Relaxed structures: BeGa on amorphous Al2O3

The learned potential PET-MAD made the oxide and the electrode by melting and quenching. DFT then relaxed the atoms toward forces of 0.1 eV/Å.

A periodic stack of oxide and electrode (Al58Be45Ga44O87), relaxed in r2SCAN:
234
Lattice="10.5 0 0 0 10.5 0 0 0 28.5514" pbc="T T T"
O 8.762 2.532 0.138
O 0.627 6.857 0.283
Al 1.406 3.167 0.38
O 6.229 6.86 0.393
O 8.661 8.474 0.415
O 4.201 10.359 0.422
O 8.861 5.95 0.468
Al 8.261 10.279 0.481
O 3.199 2.7 0.637
Al 4.525 1.489 0.71
O 0.024 4.142 1.047
O 1.637 9.581 1.033
Al 4.913 5.915 1.069
Al 7.248 7.924 1.307
O 0.816 1.635 1.357
O 3.298 6.505 1.392
O 6.766 9.547 1.52
Al 10.28 5.795 1.644
Al 8.978 2.473 1.903
O 8.391 0.781 1.986
O 5.65 1.593 2.055
O 7.645 3.609 2.43
O 5.597 5.185 2.472
Al 1.857 9.659 2.746
Al 6.734 0.266 2.776
O 0.946 6.389 2.864
O 7.195 7.187 2.913
Al 7.492 5.326 3.035
Al 2.631 6.668 2.993
Al 0.834 1.457 3.142
Al 6.251 2.791 3.204
O 9.231 5.675 3.242
O 10.041 2.67 3.328
O 2.536 0.681 3.383
O 0.255 10.208 3.42
O 2.598 8.317 3.667
O 3.177 5.355 4.001
O 5.873 9.616 4.045
O 7.022 1.482 4.152
O 4.905 3.32 4.206
Al 4.993 5.117 4.158
Al 6.387 7.92 4.287
Al 10.452 6.319 4.352
O 6.856 4.891 4.647
O 5.11 6.811 4.83
O 1.219 2.122 5.004
Al 10.366 3.244 4.971
O 0.271 7.888 5.137
Al 10.434 9.666 5.066
Al 2.45 0.918 5.164
O 0.645 4.879 5.245
Al 2.281 8.373 5.51
Al 2.429 5.083 5.622
Al 5.151 10.228 5.597
O 4.091 1.167 5.749
O 7.373 8.021 5.726
Al 7.643 1.533 5.812
O 8.848 2.948 5.809
O 1.575 9.988 5.778
O 9.041 10.473 5.77
Al 4.728 2.85 5.915
O 4.037 8.923 6.045
Al 7.572 4.202 6.132
O 2.7 6.769 6.215
O 3.559 4.039 6.38
O 6.602 0.152 6.51
O 6.421 2.862 6.464
Al 4.442 7.235 6.47
Al 7.89 9.47 6.641
O 8.209 5.509 6.992
Al 7.388 6.965 7.28
O 5.648 6.788 7.614
O 8.203 8.421 7.969
Be 8.492 8.615 9.473
Ga 7.974 1.13 9.592
Ga 2.562 7.453 9.577
Ga 5.195 6.655 9.742
Ga 4.372 9.231 9.748
Ga 2.386 3.316 9.954
Ga 7.734 3.769 10.136
Ga 3.932 1.279 10.184
Ga 0.044 7.563 10.214
Ga 10.19 10.254 10.181
Ga 7.951 6.46 10.339
Ga 10.274 3.338 10.505
Be 3.439 5.372 10.511
Ga 5.141 3.694 10.615
Be 6.087 0.094 10.67
Be 6.484 8.408 10.661
Be 1.278 1.326 10.996
Ga 1.155 5.511 11.297
Ga 2.179 9.575 11.256
Be 8.021 9.771 11.379
Be 7.431 1.187 12.253
Ga 7.997 5.325 12.567
Be 7.229 7.599 12.599
Be 6.211 9.495 12.577
Ga 9.808 0.64 12.67
Ga 5.162 1.396 12.671
Be 0.616 2.612 12.746
Be 2.746 1.243 12.775
Be 8.832 2.938 12.813
Be 6.642 3.214 12.78
Ga 3.685 5.735 12.896
Be 10.143 4.64 13
Ga 10.279 7.302 13.055
Be 4.361 9.951 13.515
Ga 5.011 7.703 13.716
Ga 8.297 9.259 13.835
Ga 2.165 9.579 13.939
Ga 4.456 3.619 14.079
Ga 1.557 5.138 14.233
Be 8.275 4.25 14.537
Be 10.298 3.297 14.675
Ga 7.078 6.453 14.706
Be 0.028 9.629 14.691
Be 3.721 1.072 14.799
Ga 1.385 1.567 14.757
Ga 7.551 1.969 14.792
Be 5.82 0.3 15.11
Be 4.116 9.175 15.554
Ga 3.003 6.824 15.71
Ga 10.266 7.514 15.988
Be 8.146 10.216 15.95
Be 5.068 2.447 16.08
Be 1.847 8.892 16.228
Ga 6.695 4.349 16.264
Ga 10.47 4.934 16.317
Be 5.315 7.266 16.335
Be 8.831 3.333 16.398
Be 4.361 4.634 16.629
Be 0.421 2.469 16.676
Be 6.151 9.457 16.82
Be 4.544 0.47 16.89
Ga 7.734 7.607 16.889
Ga 0.087 10.362 16.936
Be 6.706 1.07 16.95
Ga 2.889 2.31 17.087
Be 8.878 1.374 17.377
Be 2.158 5.182 17.411
Be 8.382 5.046 17.931
Be 3.944 6.216 18.082
Ga 4.103 8.639 18.081
Be 7.481 2.955 18.189
Be 8.011 9.74 18.152
Be 9.621 3.2 18.381
Ga 1.319 7.603 18.353
Be 1.352 3.528 18.581
Be 0.413 1.425 18.739
Be 3.569 4.077 18.664
Ga 5.87 4.876 18.692
Be 10.393 5.321 18.721
Ga 1.972 10.037 19.023
Ga 5.78 10.381 19.041
Ga 9.293 7.694 19.063
Be 2.035 5.554 19.519
Ga 5.291 2.292 19.709
Ga 8.623 1.505 19.804
Be 8.376 4.067 19.974
Ga 2.631 2.049 20.232
Be 7.893 9.934 20.292
Ga 0.203 2.874 20.608
Al 6.443 5.647 20.96
O 2.038 6.136 20.986
O 9.635 7.461 21.208
O 7.927 4.711 21.36
O 5.939 2.213 21.643
O 4.937 4.861 21.7
O 6.672 7.251 21.708
O 7.705 9.607 21.8
Al 0.609 6.797 21.897
Al 3.451 5.775 21.988
Al 6.72 0.64 22.156
Al 8.303 7.975 22.211
Al 9.325 4.146 22.353
O 3.977 7.32 22.724
Al 5.483 8.238 22.718
Al 5.408 3.456 22.779
O 5.203 10.032 22.793
O 0.006 5.384 22.863
O 1.218 7.76 23.246
O 2.67 5.239 23.478
O 7.243 1.177 23.685
O 4.322 2.358 23.739
O 8.978 3.495 23.872
O 8.909 7.712 23.874
Al 4.379 0.532 23.988
O 5.955 4.475 24.081
Al 1.074 5.002 24.235
Al 2.732 7.083 24.176
O 6.294 7.695 24.199
O 2.639 0.809 24.545
Al 8.15 2.236 24.643
Al 2.807 2.602 24.694
Al 5.756 6.035 24.75
O 1.234 3.341 24.846
Al 0.022 7.722 24.751
O 3.082 8.711 25.072
O 1.227 6.441 25.273
Al 7.806 7.776 25.329
O 0.272 9.479 25.263
O 4.146 6.442 25.36
Al 1.94 9.989 25.475
O 5.176 0.598 25.594
O 9.51 1.494 25.608
O 7.859 9.543 25.795
Al 5.307 2.325 25.973
O 7.029 2.572 25.991
Al 0.062 2.847 26.149
O 3.739 3.153 26.095
O 6.929 6.321 26.093
Al 9.435 10.305 26.148
O 9.396 7.498 26.325
Al 4.131 7.915 26.284
Al 6.35 10.124 26.559
O 9.858 4.287 26.722
O 5.502 8.69 26.869
O 2.019 10.294 27.199
O 1.004 2.168 27.49
Al 6.486 5.679 27.624
O 3.055 7.76 27.692
O 7.144 0.576 27.841
Al 7.196 2.436 27.795
Al 3.764 3.718 27.792
O 5.311 2.411 27.868
O 9.777 10.435 27.907
O 7.292 4.239 27.991
O 4.799 5.129 28.041
Al 9.604 7.302 28.038
O 2.227 4.65 28.066
Al 9.083 4.279 28.251
Al 0.852 0.556 28.421
Al 2.235 6.364 28.403
Al 2.943 9.397 28.41

A periodic stack of oxide and electrode (Al58Be45Ga44O87), relaxed in r2SCAN:
234
Lattice="10.5 0 0 0 10.5 0 0 0 28.1489" pbc="T T T"
O 9.699 0.859 0.029
O 2.11 1.635 0.319
O 6.93 2.415 0.313
O 6.585 7.488 0.518
Al 8.031 1.102 0.821
Al 1.887 7.843 0.835
O 1.909 9.667 0.757
O 3.822 7.893 1.048
Al 0.042 9.825 0.994
O 4.86 3.528 1.104
Al 6.651 4.129 1.148
O 10.496 3.063 1.218
Al 1.129 4.56 1.301
O 1.933 6.265 1.658
O 0.215 8.161 1.74
Al 2.136 0.661 1.755
O 10.077 5.27 2.006
O 6.214 5.54 2.268
Al 6.899 7.152 2.295
O 8.368 0.573 2.414
Al 9.404 3.694 2.445
O 0.548 0.381 2.49
Al 3.84 3.205 2.516
O 7.658 3.671 2.526
O 2.339 4.088 2.599
O 3.401 1.453 2.798
Al 10.193 6.838 2.768
Al 4.175 8.063 2.763
O 8.467 7.22 3.128
O 5.886 8.395 3.089
Al 2.35 5.731 3.297
Al 9.676 0.9 3.512
O 3.353 9.358 3.645
O 9.689 2.662 3.847
O 3.797 6.624 3.758
O 4.803 3.715 3.919
Al 6.528 4.48 3.851
O 0.896 6.358 4.073
Al 3.889 0.502 4.193
O 5.624 0.396 4.64
Al 6.114 9.168 4.739
O 8.87 5.14 4.802
O 6.483 6.101 4.79
Al 8.191 6.779 4.935
O 9.583 0.17 5.123
O 7.059 3.203 5.094
Al 8.824 3.482 5.205
O 2.256 3.474 5.268
Al 4.838 6.532 5.309
O 7.585 8.572 5.395
Al 3.092 8.919 5.509
Al 3.93 3.743 5.573
O 4.794 8.303 5.627
O 3.034 0.187 5.72
Al 6.245 1.766 5.779
Al 0.747 6.672 5.841
O 9.688 7.496 5.771
Al 9.162 9.16 6.004
O 1.983 7.831 6.093
O 4.253 5.268 6.241
O 4.587 2.241 6.348
O 9.863 2.764 6.452
Al 1.063 3.441 6.524
O 7.503 1.108 6.705
Al 9.226 1.106 6.814
O 0.835 5.209 6.88
Al 3.269 1.203 7.207
O 1.748 2.134 7.533
O 9.624 9.994 7.505
Be 1.214 5.605 8.345
Be 1.369 1.836 9.023
Be 9.692 9.544 9.01
Ga 3.129 4.686 9.363
Ga 0.506 7.574 9.362
Ga 3.179 10.441 9.391
Ga 7.873 0.966 9.719
Ga 9.67 4.64 9.826
Ga 7.535 8.645 9.846
Be 9.877 2.287 10.038
Ga 7.645 6.09 9.996
Ga 3.347 2.405 10.433
Ga 5.429 4.898 10.352
Ga 4.904 8.854 10.38
Be 1.054 9.663 10.438
Ga 5.505 1.007 10.527
Be 1.27 5.715 10.549
Be 1.249 3.52 10.597
Ga 3.422 6.849 10.921
Be 9.881 0.337 10.965
Ga 7.561 3.367 10.961
Be 9.73 8.709 11.127
Be 1.266 1.331 11.163
Be 9.756 6.547 11.552
Be 1.137 7.656 11.76
Be 6.716 9.646 11.966
Be 7.945 7.734 12.088
Be 2.662 9.038 12.055
Be 6.931 1.513 12.534
Be 2.313 2.807 12.54
Ga 4.887 3.02 12.508
Be 0.636 9.891 12.534
Ga 9.764 2.278 12.559
Ga 0.782 4.99 12.885
Ga 8.252 5.492 13.081
Ga 4.627 9.544 13.055
Ga 8.749 10.124 13.153
Ga 4.594 5.46 13.329
Ga 2.412 0.548 13.487
Be 7.689 3.341 13.507
Ga 2.604 7.143 13.647
Ga 6.173 7.465 13.697
Ga 9.97 7.643 13.673
Be 6.531 0.077 14.061
Be 5.99 2.212 14.419
Be 3.37 2.627 14.448
Be 1.281 3.241 14.405
Be 9.658 3.659 14.545
Be 8.132 1.498 14.733
Be 4.471 0.621 14.777
Be 2.45 5.061 14.885
Ga 0.015 10.498 15.335
Be 5.665 9.176 15.458
Be 8.034 9.891 15.63
Ga 9.043 5.723 15.887
Be 6.296 0.762 16.016
Be 2.386 1.076 16.02
Ga 7.36 3.368 16.011
Be 0.536 4.53 15.987
Be 9.646 8.312 15.967
Be 0.312 2.312 16.064
Ga 1.142 7.089 16.125
Ga 7.31 7.61 16.083
Ga 3.595 8.171 16.068
Be 2.363 3.306 16.274
Ga 4.597 2.423 16.488
Ga 4.516 5.601 16.451
Be 4.402 10.349 16.767
Be 7.003 5.324 17.244
Be 2.048 5.238 17.308
Be 8.591 9.232 17.624
Ga 8.17 1.04 17.726
Be 0.886 3.52 17.943
Ga 6.155 9.274 18.029
Be 5.714 1.075 18.147
Be 10.405 5.447 18.056
Ga 0.344 1.11 18.255
Ga 3.122 0.738 18.439
Ga 10.124 7.752 18.484
Ga 3.119 3.695 18.6
Ga 3.233 6.835 18.678
Ga 5.873 6.687 18.831
Ga 6.925 3.217 18.951
Ga 1.782 9.023 19.16
Ga 9.587 3.511 19.366
Ga 8.375 5.89 19.387
Be 4.749 2.362 19.528
Be 7.724 8.276 19.509
Be 4.803 4.71 19.932
Al 3.139 0.516 20.934
O 7.607 8.613 21.027
O 4.605 1.946 21.097
O 1.96 9.714 21.213
O 7.412 0.891 21.261
O 9.972 3.422 21.466
O 4.56 4.544 21.478
O 9.84 0.702 21.621
Al 8.739 2.127 21.584
O 2.196 1.931 21.712
Al 8.472 9.958 21.769
O 4.565 10.066 21.797
Al 5.784 0.883 21.871
Al 7.372 7.011 21.859
Al 3.568 3.119 21.995
Al 0.572 10.074 22.132
O 5.46 7.209 22.208
Al 0.96 3.089 22.275
O 9.904 8.799 22.405
O 2.193 4.342 22.579
O 7.088 5.206 22.6
Al 5.362 5.517 22.654
Al 4.547 8.613 22.783
O 8.263 2.54 23.341
O 5.962 1.421 23.506
O 8.053 10.085 23.503
O 7.853 7.44 23.589
Al 8.033 4.26 23.745
O 3.894 2.952 23.797
O 3.097 8.551 23.893
O 0.953 10.44 23.87
O 0.563 2.731 24.004
Al 9.122 8.639 24.01
Al 3.067 4.477 24.103
Al 7.592 1.09 24.346
O 4.59 5.417 24.277
O 5.468 8.946 24.293
O 9.44 4.899 24.631
Al 1.594 9.014 24.694
Al 0.276 1.225 24.87
Al 4.964 1.962 24.885
Al 6.809 8.015 24.902
O 0.123 8.084 24.988
Al 0.349 4.039 25.169
O 7.123 4.317 25.305
Al 4.032 9.393 25.316
O 3.865 0.684 25.429
O 9.157 0.812 25.447
O 1.916 4.924 25.356
O 6.45 1.101 25.816
O 8.149 8.805 25.751
Al 5.503 5.057 25.854
O 6.388 6.729 26.081
O 2.406 9.45 26.201
O 1.236 1.503 26.288
O 4.894 3.34 26.29
Al 8.59 4.596 26.377
O 9.974 3.477 26.643
Al 10.41 7.567 26.682
O 5.035 8.96 26.804
Al 8.84 10.161 26.812
O 9.159 6.339 26.905
Al 2.721 0.666 26.957
Al 2.438 5.546 26.998
O 4.182 6.004 27.045
Al 5.88 0.009 27.09
O 1.489 7.047 27.348
Al 7.53 6.671 27.45
O 9.996 9.016 27.571
Al 0.508 2.351 27.797
Al 5.217 2.516 27.843
O 7.35 4.929 27.833
Al 4.906 7.503 27.826
O 4.541 0.9 27.863
O 1.75 4.24 27.87
O 7.401 10.289 27.927

A periodic stack of oxide and electrode (Al58Be45Ga44O87), relaxed in r2SCAN:
234
Lattice="10.5 0 0 0 10.5 0 0 0 28.3381" pbc="T T T"
O 8.571 8.133 0.124
O 0.676 0.576 0.348
Al 6.802 8.742 0.441
O 6.115 10.434 0.415
O 8.361 1.7 0.545
O 5.91 7.229 0.483
Al 6.632 5.663 0.575
Al 9.62 6.888 0.771
Al 2.196 1.247 1.345
Al 9.885 1.293 1.292
O 5.139 4.815 1.343
Al 3.625 5.889 1.294
O 8.197 6.002 1.549
Al 2.081 8.554 1.511
O 0.611 7.439 1.734
Al 7.188 0.723 1.769
O 3.228 2.573 2.038
O 6.121 2.023 2.233
O 3.369 7.483 2.24
Al 4.915 3.217 2.296
O 2.345 5.053 2.337
O 7.156 9.385 2.26
O 2.387 10.17 2.272
O 0.71 1.94 2.434
O 8.97 0.721 2.729
Al 1.216 6.243 2.995
Al 8.424 5.783 3.233
O 10.176 5.479 3.322
Al 2.532 3.458 3.443
Al 10.265 1.175 3.827
O 4.282 3.968 3.828
Al 7.033 8.719 3.856
Al 2.437 0.053 4.013
O 8.075 4.222 3.963
O 8.207 7.295 4.139
Al 3.746 7.632 4.071
O 5.599 7.721 4.203
O 1.874 7.173 4.343
O 2.792 1.731 4.462
Al 10.033 4.206 4.571
O 0.741 10.361 4.56
O 1.393 4.206 4.727
O 3.49 9.337 4.711
O 10.006 2.466 4.945
O 7.087 9.979 5.223
Al 4.532 4.652 5.406
O 3.994 6.357 5.449
O 5.578 2.125 5.535
Al 7.6 4.15 5.683
Al 8.797 6.98 5.846
Al 3.893 1.966 5.855
O 6.165 5.162 5.876
O 9.128 5.214 5.93
Al 5.66 6.979 5.905
Al 1.4 7.268 6.049
O 10.23 7.962 5.958
Al 6.9 1.181 6.087
Al 0.335 9.659 6.21
O 8 2.571 6.423
O 3.446 3.644 6.395
Al 1.768 4.197 6.493
O 7.306 7.54 6.588
Al 3.575 9.45 6.554
O 1.908 8.845 6.729
O 9.889 0.412 6.846
Al 9.745 2.124 6.774
O 5.047 8.504 6.799
Al 6.698 9.178 6.847
O 3.614 0.638 6.934
O 1.481 5.856 7.081
O 0.559 3.217 7.281
O 6.843 0.224 7.609
Be 1.183 5.998 8.65
Be 0.384 3.399 8.889
Ga 4.17 1.139 8.988
Be 6.59 0.59 9.116
Ga 6.024 2.977 9.34
Ga 9.878 8.036 9.352
Ga 5.59 5.497 9.577
Ga 8.719 2.75 9.722
Ga 8.043 6.18 9.686
Ga 2.665 2.842 9.846
Ga 3.419 6.793 9.861
Ga 0.414 1.07 9.961
Ga 4.43 9.299 9.956
Be 10.12 5.247 10.082
Be 1.61 4.734 10.334
Ga 8.636 0.036 10.41
Be 1.04 6.8 10.605
Be 2.634 0.448 10.722
Ga 1.889 8.853 10.969
Be 6.461 9.799 11.062
Ga 5.002 3.534 11.557
Ga 8.081 8.227 11.555
Be 1.054 3.078 11.898
Ga 9.065 3.821 12.014
Be 3.059 2.133 12.138
Ga 6.927 5.613 12.108
Be 9.328 6.296 12.077
Ga 4.593 0.333 12.206
Be 2.833 4.307 12.221
Be 0.744 5.199 12.219
Be 4.581 5.958 12.221
Be 2.489 6.55 12.248
Be 1.28 1.105 12.771
Ga 6.939 1.116 12.939
Ga 5.848 8.04 12.91
Ga 9.45 0.527 13.133
Ga 6.419 3.578 13.703
Ga 9.456 8.293 13.681
Be 2.05 2.897 13.807
Be 4.144 3.144 13.807
Be 10.473 2.621 13.883
Be 3.154 1.097 14.036
Ga 0.96 6.767 13.972
Be 9.856 4.843 14.093
Be 8.466 2.73 14.152
Ga 3.676 6.971 14.231
Ga 4.254 9.578 14.524
Ga 1.197 10.215 14.623
Ga 7.368 8.093 15.24
Be 4.948 1.414 15.301
Ga 7.727 5.273 15.322
Ga 6.913 0.16 15.465
Be 9.121 9.798 15.455
Be 9.619 1.418 15.577
Ga 1.427 4.596 15.575
Be 3.201 2.644 15.664
Be 0.273 8.271 15.719
Be 1.142 2.081 15.751
Be 9.78 3.499 15.819
Ga 5.152 4.206 15.87
Be 1.992 6.966 16.142
Be 5.864 6.633 16.185
Be 3.935 8.055 16.272
Ga 7.52 2.595 16.374
Be 3.808 5.977 16.522
Be 2.141 9.204 16.685
Be 0.232 10.392 16.747
Ga 4.502 10.201 17.197
Be 8.663 0.475 17.371
Be 4.425 2.144 17.529
Be 2.013 3.154 17.645
Be 7.447 7.097 17.744
Ga 9.284 8.683 17.749
Ga 2.231 0.882 17.863
Be 2.193 5.335 17.898
Ga 10.242 2.196 17.969
Be 4.153 4.239 18.058
Be 0.194 4.437 18.07
Ga 8.349 4.718 18.088
Ga 0.357 6.788 18.075
Be 2.732 7.574 18.063
Be 6.187 3.341 18.212
Ga 5.21 7.766 18.242
Ga 6.492 1.073 18.441
Ga 1.198 9.222 18.934
Ga 7.192 9.229 19.073
Be 10.001 0.271 19.31
Ga 6.315 5.475 19.386
Ga 3.733 6.06 19.469
O 9.488 0.487 20.799
Al 8.465 9.416 21.193
O 3.288 6.304 21.428
O 10.121 8.614 21.417
Al 8.273 1.659 21.542
O 6.754 5.607 21.453
O 6.97 2.894 21.645
O 2.646 9.499 21.607
Al 0.803 9.963 21.624
O 3.852 3.376 21.74
O 4.817 0.852 21.792
O 1.438 1.28 21.751
O 5.258 8.436 21.872
Al 3.501 7.993 22.004
Al 3.082 0.688 22.103
Al 5.312 2.568 22.139
O 9.364 2.915 22.148
O 7.481 0.162 22.157
Al 7.92 4.391 22.32
Al 3.042 4.765 22.345
Al 6.446 7.129 22.274
O 9.362 5.556 22.355
Al 9.557 7.309 22.409
O 7.949 8.032 22.399
Al 5.856 10.053 22.448
Al 0.562 2.629 22.529
O 1.317 4.282 22.703
O 0.821 9.725 23.501
Al 0.135 5.301 23.598
O 0.318 7.066 23.646
O 3.113 7.695 23.706
O 3.068 0.814 23.885
O 5.385 2.515 23.936
O 7.504 4.592 24.021
O 3.711 5.034 23.977
O 5.942 6.985 23.986
O 0.52 2.074 24.217
O 5.553 10.099 24.169
Al 1.493 8.172 24.419
Al 1.467 0.469 24.602
Al 4.285 6.616 24.702
Al 4.574 1.127 24.807
Al 4.712 3.859 24.932
Al 6.889 5.846 25.006
O 10.358 4.703 25.224
Al 5.506 9.217 25.732
O 1.972 9.369 25.718
O 3.79 2.609 25.763
Al 0.203 2.952 25.758
O 5.379 5.275 25.757
O 1.802 6.801 25.864
O 8.276 6.556 25.951
O 4.362 7.873 26.041
O 4.691 0.168 26.339
O 1.257 1.213 26.302
O 9.975 9.255 26.492
Al 9.079 5.026 26.633
O 9.187 3.127 26.671
Al 8.57 8.272 26.666
O 6.939 8.907 26.672
Al 2.576 2.287 26.922
O 1.535 3.727 26.919
Al 2.792 7.918 26.851
Al 1.459 5.537 27.087
Al 0.906 10.024 27.159
O 6.118 2.345 27.326
Al 7.715 2.833 27.66
Al 5.121 1.028 27.805
O 7.592 4.655 27.771
O 10.287 5.826 27.796
O 2.805 6.239 28.091
O 2.079 8.904 28.145
O 3.323 1.38 28.228

A periodic stack of oxide and electrode (Al58Be45Ga44O87), relaxed in r2SCAN:
234
Lattice="10.5 0 0 0 10.5 0 0 0 27.9347" pbc="T T T"
O 8.927 6.024 0.039
O 8.257 0.551 0.276
O 8.041 3.175 0.409
Al 4.917 5.3 0.57
O 5.314 3.512 0.727
Al 7.676 7.199 0.732
O 5.894 6.72 0.77
O 3.186 5.444 1.021
O 4.582 0.86 1.101
O 3.763 8.668 1.115
O 0.686 6.503 1.327
Al 2.115 7.761 1.277
Al 2.917 10.33 1.286
Al 0.713 2.252 1.415
Al 6.884 3.335 1.67
O 7.054 8.672 1.757
O 1.562 3.662 1.866
Al 8.481 0.819 1.955
O 2.138 1.294 1.976
Al 5.326 8.197 1.969
O 1.476 9.324 1.984
O 8.393 6.767 2.394
O 6.965 1.653 2.496
O 9.822 1.934 2.474
Al 2.088 5.264 2.501
Al 5.364 0.896 2.7
O 6.616 4.632 2.74
O 9.199 9.904 2.657
Al 10.087 6.437 2.76
O 2.552 6.999 2.897
Al 2.717 2.633 3.106
Al 8.283 8.455 3.115
O 5.225 9.715 3.155
Al 0.403 9.393 3.427
O 5.166 7.143 3.478
O 3.225 4.304 3.56
O 4.301 1.881 3.706
O 0.544 5.272 3.657
O 10.039 7.892 3.771
Al 6.389 5.855 3.937
Al 10.319 1.794 4.152
O 1.495 2.252 4.36
Al 3.395 7.441 4.38
O 0.023 0.125 4.678
O 7.489 8.538 4.74
Al 5.86 9.28 4.777
O 1.908 8.709 4.888
Al 3.773 4.66 5.189
O 7.701 5.942 5.216
O 6.055 0.49 5.326
O 9.062 2.246 5.296
O 5.391 5.19 5.28
Al 0.972 5.325 5.363
O 2.674 6.049 5.445
Al 4.708 1.827 5.509
O 4.375 8.595 5.513
Al 7.426 1.569 5.881
O 6.235 2.84 5.961
Al 8.667 7.319 5.982
O 3.225 0.768 6.08
Al 1.998 2.232 6.09
O 3.538 3.166 6.054
O 10.468 6.525 6.1
Al 3.018 9.541 6.142
O 0.867 3.804 6.234
Al 0.837 8.038 6.236
Al 6.775 4.607 6.315
Al 9.844 0.065 6.352
O 9.796 8.837 6.441
Al 9.864 3.106 6.899
O 8.294 0.572 7.024
O 0.525 1.364 6.953
O 8.368 4.04 6.98
O 2.04 8.694 7.375
Be 8.457 4.403 8.469
Ga 8.168 6.978 8.5
Be 0.526 1.524 8.563
Ga 5.874 5.363 8.739
Be 2.002 8.662 8.949
Ga 8.013 0.211 9.048
Ga 4.972 2.909 9.234
Ga 5.015 0.116 9.272
Ga 2.364 3.036 9.373
Be 10.378 3.48 9.359
Ga 10.48 10.008 9.721
Ga 2.488 0.364 9.815
Ga 7.59 2.656 9.807
Be 9.788 5.594 9.763
Ga 4.352 7.831 9.822
Be 1.415 5.067 9.884
Ga 6.794 8.55 9.873
Be 3.816 5.079 10.068
Be 0.313 7.739 10.165
Be 7.706 5.282 10.309
Be 2.397 6.841 10.404
Be 0.259 1.744 10.723
Be 8.767 7.063 10.9
Be 5.846 4.615 11.027
Be 0.309 3.943 11.542
Be 0.536 6.188 11.562
Ga 4.061 0.876 11.882
Be 4.231 3.571 11.88
Be 2.435 5.153 11.889
Ga 6.356 2.268 12.062
Be 6.824 6.208 12.21
Ga 9.777 10.387 12.215
Ga 2.034 2.529 12.427
Ga 9.111 2.476 12.377
Be 4.586 5.824 12.398
Be 10.048 7.926 12.428
Ga 7.72 8.529 12.372
Ga 2.014 7.736 12.496
Ga 9.094 5.293 12.575
Be 5.921 4.29 13.283
Ga 6.386 0.01 13.359
Ga 3.744 9.316 13.414
Be 5.785 7.85 13.566
Be 2.449 0.797 13.926
Ga 3.505 4.247 13.927
Ga 7.495 2.741 14.472
Ga 0.343 10.461 14.484
Ga 9.143 7.922 14.627
Be 0.886 2.378 14.737
Be 5.061 5.964 14.676
Ga 2.535 6.501 14.796
Ga 7.919 5.366 14.956
Be 7.09 9.049 15.098
Be 4.666 8.306 15.38
Be 2.661 9.855 15.543
Be 7.14 0.68 15.731
Be 1.661 4.223 15.716
Ga 9.365 1.602 15.801
Ga 0.166 6.133 15.752
Be 6.443 7.134 15.815
Ga 2.96 2.073 15.906
Be 9.911 3.872 15.921
Ga 5.476 2.383 16.045
Be 8.96 9.8 16.039
Be 3.926 4.384 16.237
Ga 0.679 8.793 16.335
Be 6.012 5.061 16.53
Be 4.393 6.519 16.663
Be 2.823 7.99 16.73
Be 2.406 5.809 17.313
Ga 7.073 8.804 17.661
Be 0.215 5.016 17.911
Be 8.393 0.344 17.953
Ga 8.185 4.678 18.015
Ga 5.885 0.669 18.111
Ga 10.158 2.731 18.108
Ga 1.949 0.664 18.163
Be 0.91 7.205 18.163
Ga 2.478 3.365 18.291
Ga 5.692 3.467 18.431
Be 4.223 5.229 18.437
Ga 9.816 9.072 18.445
Ga 3.883 9.524 18.518
Ga 6.147 6.683 18.578
Be 3.364 7.215 18.66
Be 9.363 6.574 19.03
Ga 7.753 2.207 19.222
Be 10.252 0.741 19.363
Ga 2.07 5.539 19.753
O 9.305 6.488 20.548
O 0.055 0.946 20.905
O 2.982 0.842 21.125
O 7.905 2.229 21.306
Al 10.218 7.852 21.307
Al 1.484 0.012 21.411
O 1.291 8.749 21.437
Al 9.06 5.166 21.667
Al 9.594 2.115 21.793
O 10.205 3.806 21.76
O 7.361 4.827 21.85
O 5.003 3.29 21.913
Al 3.608 2.159 22.007
Al 6.732 3.231 22.184
O 9.072 8.738 22.21
Al 1.268 4.68 22.254
O 0.7 6.52 22.306
O 6.284 7.684 22.32
O 2.639 3.577 22.465
Al 2.126 7.638 22.698
O 3.36 6.236 22.838
O 3.622 8.696 22.853
Al 4.122 4.586 22.958
Al 7.534 8.85 22.974
Al 7.209 6.292 23.132
O 1.591 0.239 23.223
O 8.959 5.947 23.271
Al 4.778 7.356 23.292
O 4.142 1.277 23.544
O 9.533 1.495 23.499
O 5.636 5.552 23.544
O 7.021 10.389 23.481
Al 3.284 10.238 23.592
O 6.734 2.557 23.91
O 0.829 4.813 24.059
Al 10.496 6.441 24.11
Al 7.867 1.18 24.166
Al 0.476 0.918 24.38
O 7.527 7.742 24.398
O 1.255 7.813 24.365
Al 5.084 2.294 24.648
O 4.367 3.884 24.645
O 4.949 7.261 25.144
O 1.126 2.309 25.294
O 3.234 9.628 25.255
Al 5.181 5.427 25.37
Al 0.425 3.949 25.518
O 9.876 6.274 25.766
Al 1.635 8.83 25.803
O 0.709 10.383 25.802
O 8.173 0.927 25.886
Al 6.567 7.746 25.864
O 9.226 3.626 26.044
O 6.844 5.717 26.06
O 4.917 1.505 26.262
Al 8.504 5.253 26.435
O 5.888 9.517 26.471
Al 4.31 10.267 26.482
Al 1.557 1.344 26.777
O 4.252 5.117 26.845
O 1.123 4.871 26.92
Al 7.556 10.034 26.985
O 7.828 8.261 27.136
Al 8.839 2.118 27.204
O 1.442 7.82 27.294
O 2.765 0.138 27.446
O 2.795 2.729 27.434
Al 0.196 6.415 27.44
Al 2.698 4.501 27.507
O 0.135 1.846 27.757
Al 4.429 2.197 27.864
